Relaxed crystal structures

ZnTiSb2O6 (R-3m), relaxed in r2SCAN+rVV10:
{"group": "R-3m", "cell": {"a": 5.621, "c": 14.63}, "sites": [["Zn", "3a", 0, 0, 0], ["Ti", "3b", 0, 0, 0.5], ["Sb", "6c", 0, 0, 0.194], ["O", "18h", 0.1573, 0.8427, 0.0991]]}

ZnTiSb2O6 (P21/c), relaxed in r2SCAN+rVV10:
{"group": "P2_1/n", "cell": {"a": 5.304, "b": 5.852, "c": 7.62, "beta": 88.99}, "sites": [["Ti", "2b", 0.5, 0, 0], ["Zn", "2c", 0.5, 0, 0.5], ["Sb", "4e", 0.9879, -0.0265, 0.2479], ["O", "4e", 0.3695, 0.0347, 0.2444], ["O", "4e", 0.8246, 0.1688, 0.0502], ["O", "4e", 0.8478, 0.2059, 0.4395]]}

ZnTiSb2O6 (I-42d), relaxed in r2SCAN+rVV10:
{"group": "I-42d", "cell": {"a": 10.845, "c": 10.243}, "sites": [["Ti", "8d", 0.7957, 0.25, 0.125], ["Zn", "8d", 0.0683, 0.25, 0.125], ["Sb", "16e", 0.9474, 0.2977, 0.838], ["O", "16e", 0.9308, 0.2044, 0.0031], ["O", "16e", 0.0958, 0.2081, 0.7867], ["O", "16e", 0.8308, 0.1812, 0.7503]]}

ZnTiSb2O6 (P21/c), relaxed in r2SCAN+rVV10:
{"group": "P2_1/a", "cell": {"a": 13.314, "b": 8.558, "c": 5.969, "beta": 103.4}, "sites": [["Ti", "4e", 0.0907, -0.0196, 0.18], ["Zn", "4e", 0.1005, -0.0312, 0.6684], ["Sb", "4e", 0.1874, 0.2896, 0.4786], ["Sb", "4e", 0.3203, 0.1407, 0.0364], ["O", "4e", 0.966, 0.889, 0.0965], ["O", "4e", 0.9475, 0.8799, 0.6072], ["O", "4e", 0.2195, 0.1438, 0.2364], ["O", "4e", 0.2205, 0.1341, 0.7359], ["O", "4e", 0.16, 0.8459, 0.432], ["O", "4e", 0.1703, 0.8681, 0.9706]]}

ZnTiSb2O6 (P-1), relaxed in r2SCAN+rVV10:
{"group": "P-1", "cell": {"a": 5.029, "b": 5.402, "c": 39.73, "alpha": 87.36, "beta": 89.97, "gamma": 89.58}, "sites": [["Ti", "2i", -0.0008, 0.3037, 0.0274], ["Ti", "2i", 0.4992, 0.2358, 0.0671], ["Ti", "2i", 0.5139, 0.8437, 0.1222], ["Ti", "2i", 0.0242, 0.7694, 0.1593], ["Zn", "2i", 0.0052, 0.7467, 0.0683], ["Zn", "2i", 0.4984, 0.7915, 0.0259], ["Zn", "2i", 0.4934, 0.2859, 0.1629], ["Zn", "2i", -0.0057, 0.3256, 0.1205], ["Sb", "2i", 0.5681, 0.8851, 0.2322], ["Sb", "2i", 0.9909, 0.3909, 0.224], ["Sb", "2i", 0.98, 0.8816, 0.3069], ["Sb", "2i", 0.5668, 0.384, 0.3026], ["Sb", "2i", 0.4496, 0.1931, 0.4597], ["Sb", "2i", 0.0377, 0.6958, 0.4612], ["Sb", "2i", 0.0398, 0.2236, 0.3831], ["Sb", "2i", 0.453, 0.7161, 0.3848], ["O", "2i", 0.3051, 0.5055, 0.0483], ["O", "2i", 0.8325, 0.3754, 0.0741], ["O", "2i", 0.86, 0.6577, 0.0161], ["O", "2i", 0.1963, 0.0351, 0.0461], ["O", "2i", 0.6687, 0.1634, 0.0202], ["O", "2i", 0.6437, 0.8817, 0.0784], ["O", "2i", 0.8091, 0.0368, 0.1425], ["O", "2i", 0.3333, 0.923, 0.1674], ["O", "2i", 0.3593, 0.1993, 0.1102], ["O", "2i", 0.6941, 0.5684, 0.1404], ["O", "2i", 0.1721, 0.7012, 0.1149], ["O", "2i", 0.1381, 0.4296, 0.1742], ["O", "2i", 0.749, 0.0478, 0.2696], ["O", "2i", 0.7513, 0.5572, 0.2631], ["O", "2i", 0.6657, 0.2241, 0.2083], ["O", "2i", 0.8734, 0.7409, 0.2066], ["O", "2i", 0.873, 0.2077, 0.326], ["O", "2i", 0.6763, 0.6936, 0.3265], ["O", "2i", 0.2479, 0.0474, 0.4213], ["O", "2i", 0.2493, 0.5476, 0.4231], ["O", "2i", 0.3429, 0.8636, 0.4819], ["O", "2i", 0.1451, 0.3601, 0.482], ["O", "2i", 0.1484, 0.8997, 0.3622], ["O", "2i", 0.3463, 0.4035, 0.3628]]}

ZnTiSb2O6 (P2/c), relaxed in r2SCAN+rVV10:
{"group": "P2/c", "cell": {"a": 5.055, "b": 5.398, "c": 19.646, "beta": 88.99}, "sites": [["Ti", "4g", 0.7558, 0.956, 0.0335], ["Zn", "4g", 0.2372, 0.4961, 0.0416], ["Sb", "4g", 0.2979, 0.1065, 0.1781], ["Sb", "4g", 0.7191, 0.6085, 0.1688], ["O", "4g", 0.5602, 0.2314, 0.0025], ["O", "4g", 0.0744, 0.1216, 0.0527], ["O", "4g", 0.8777, 0.6291, 0.0654], ["O", "4g", 0.3937, 0.4422, 0.1338], ["O", "4g", 0.6044, 0.9488, 0.1299], ["O", "2f", 0.5, 0.2761, 0.25], ["O", "2f", 0.5, 0.7923, 0.25]]}

ZnTiSb2O6 (R3), relaxed in r2SCAN+rVV10:
{"group": "R3", "cell": {"a": 5.659, "c": 14.245}, "sites": [["Sb", "3a", 0, 0, 0.02], ["Sb", "3a", 0, 0, 0.5202], ["Ti", "3a", 0, 0, 0.2219], ["Zn", "3a", 0, 0, 0.7374], ["O", "9b", 0.4804, 0.0121, 0.9437], ["O", "9b", 0.9637, 0.5227, 0.4495]]}

ZnTiSb2O6 (P1), relaxed in r2SCAN+rVV10:
{"group": "P1", "cell": {"a": 5.37, "b": 5.399, "c": 4.665, "alpha": 89.88, "beta": 92.54, "gamma": 85.69}, "sites": [["Sb", "1a", 0.06, 0.04, 0], ["Sb", "1a", 0.5856, 0.4548, -0.0038], ["Ti", "1a", 0.4889, -0.0324, 0.5779], ["Zn", "1a", 0.0259, 0.517, 0.5448], ["O", "1a", 0.4715, 0.0161, 0.2045], ["O", "1a", 0.947, 0.406, 0.1619], ["O", "1a", 0.2599, 0.2513, 0.735], ["O", "1a", 0.2057, 0.802, 0.663], ["O", "1a", 0.7424, 0.1809, 0.7405], ["O", "1a", 0.6983, 0.6752, 0.6799]]}

ZnTiSb2O6 (Pc), relaxed in r2SCAN+rVV10:
{"group": "Pc", "cell": {"a": 9.202, "b": 5.39, "c": 5.386, "beta": 91.45}, "sites": [["Zn", "2a", 0.272, 0.2719, 0.02], ["Ti", "2a", 0.7801, 0.2671, 1.0137], ["Sb", "2a", 0.0066, 0.7902, 0.0985], ["Sb", "2a", 0.4784, 0.7882, 0.0704], ["O", "2a", 0.0696, 0.1601, 0.9618], ["O", "2a", 0.3667, 0.0442, 0.2766], ["O", "2a", 0.3168, 0.5832, 0.1863], ["O", "2a", 0.5942, 0.2602, 0.9975], ["O", "2a", 0.8354, -0.0171, 0.225], ["O", "2a", 0.8423, 0.5092, 0.2523]]}

ZnTiSb2O6 (P-1), relaxed in r2SCAN+rVV10:
{"group": "P-1", "cell": {"a": 5.039, "b": 5.4, "c": 19.875, "alpha": 86.97, "beta": 89.96, "gamma": 89.22}, "sites": [["Zn", "2i", 0.0069, 0.257, 0.363], ["Zn", "2i", 0.4913, 0.7866, 0.5527], ["Ti", "2i", 0.0138, 0.3025, 0.5555], ["Ti", "2i", 0.4752, 0.7716, 0.3702], ["Sb", "2i", 0.065, 0.8362, 0.9158], ["Sb", "2i", 0.0688, 0.3408, 0.7759], ["Sb", "2i", 0.4787, 0.3275, 0.9258], ["Sb", "2i", 0.4905, 0.845, 0.7589], ["O", "2i", 0.1446, 0.3406, 0.4685], ["O", "2i", 0.1665, 0.6799, 0.7277], ["O", "2i", 0.1682, 0.6196, 0.3537], ["O", "2i", 0.1748, 0.1411, 0.9636], ["O", "2i", 0.194, 0.026, 0.5921], ["O", "2i", 0.2497, 0.0088, 0.837], ["O", "2i", 0.2504, 0.4999, 0.8507], ["O", "2i", 0.3065, 0.4957, 0.5962], ["O", "2i", 0.3284, 0.8376, 0.459], ["O", "2i", 0.3622, 0.1134, 0.3407], ["O", "2i", 0.3706, 0.6562, 0.9634], ["O", "2i", 0.3732, 0.1966, 0.7245]]}
